Crystal record: HfNi4Ag (F-43m)

This crystal was modelled from HfNi4Au (F-43m; itself a constructed crystal) by replacing Au by Hg, then replacing Hg by Ag.

Structure relaxed by r2SCAN in our DFT code. Also run on that structure: RPA@r2SCAN (VASP). Relaxed separately: the hybrid HSE06 (our DFT code) and PBEsol (our DFT code).

Computing times, on virtual CPUs of a shared AMD EPYC server
Method | k-points | One run
r2SCAN (our DFT code) | 10×10×10 | 46 s on 1 CPU
r2SCAN (VASP) | 10×10×10 | not given
PBEsol (our DFT code) | 10×10×10 | 28 s on 1 CPU
mBEEF (VASP) | 10×10×10 | not given
SCAN (VASP) | 10×10×10 | not given
HSE06 (our DFT code) | 10×10×10 | 50 s on 12 CPUs
RPA@r2SCAN (VASP) | n/a | not given
PBEsol+DMFT (w2dynamics) | 16×16×16 | not given
One run is the wall time to compute the 6-atom cell from scratch, at fixed geometry with those k-points, plus any analysis of its bands, orbitals and charges, which differs between methods. The RPA's time for a cell covers about twenty starts of its program, on the primitive cell and several k-meshes, which count as one run. DMFT's k-points and times are for primitive cells, which can have fewer atoms, and one run covers its bands and all the iterations of its loop.

The properties listed below are for a state with no moment on Ni. The RPA's numerical error is about 5 meV per atom in a crystal with a clear gap and 15 in one without, or at times three times that, so it doesn't resolve smaller differences. Its formation energies count from magnetic elements whose own energies can be 0.1 to 0.2 eV per atom off. HSE06 tends to make a metal's bands too wide and its moments too large, so a GGA is often nearer to measurement. The density of states is a broadened average over interpolated bands, and can be 20% or more from the value at the Fermi level itself. The k-mesh alone can make changes of about 3% in the density of states, so its trend here is hardly resolved.

Cubic, F-43m (No. 216), with a = 6.751 Å
Ni 16e (0.124, 0.124, 0.624)
Hf 4a (0, 0, 0)
Ag 4c (1/4, 1/4, 1/4)

At 0 K, the machine-learned potential PET-OMat-S finds no imaginary vibration in a supercell of 48 atoms.

Property | r2SCAN | HSE06 | PBEsol | RPA@r2SCAN
Formation energy (eV/atom) | −0.316 | −0.240 | −0.371 | −0.282
Volume per atom (Å³) | 12.82 | 12.87 | 12.66 | n/a
Density of states within 0.4 eV of E_F (states/eV per atom) | 0.70 | 0.43 | 0.77 | n/a

It has no band gap in r2SCAN, and the states at the Fermi level are mainly Ni d. It has none in HSE06 either. Dynamical mean-field theory (PBEsol+DMFT in w2dynamics; U = 8.5 eV and J = 0.93 eV on Ni d) describes the paramagnet at 600 K. Such results depend on U and J. The paramagnet is a Fermi liquid. It has a mass enhancement of 1.5 and no large unscreened d moment.